Relaxed crystal structures

Li4TaNb3O12 (R3), relaxed in HSE06:
{"group": "R3", "cell": {"a": 5.133, "c": 27.649}, "sites": [["Li", "3a", 0, 0, 0], ["Li", "3a", 0, 0, 0.2477], ["Li", "3a", 0, 0, 0.4983], ["Li", "3a", 0, 0, 0.7486], ["Ta", "3a", 0, 0, 0.3574], ["Nb", "3a", 0, 0, 0.1079], ["Nb", "3a", 0, 0, 0.6078], ["Nb", "3a", 0, 0, 0.8579], ["O", "9b", 0.0093, 0.3813, 0.4733], ["O", "9b", 0.0108, 0.6296, 0.7232], ["O", "9b", 0.0095, 0.6279, 0.2232], ["O", "9b", 0.0099, 0.3825, 0.9732]]}
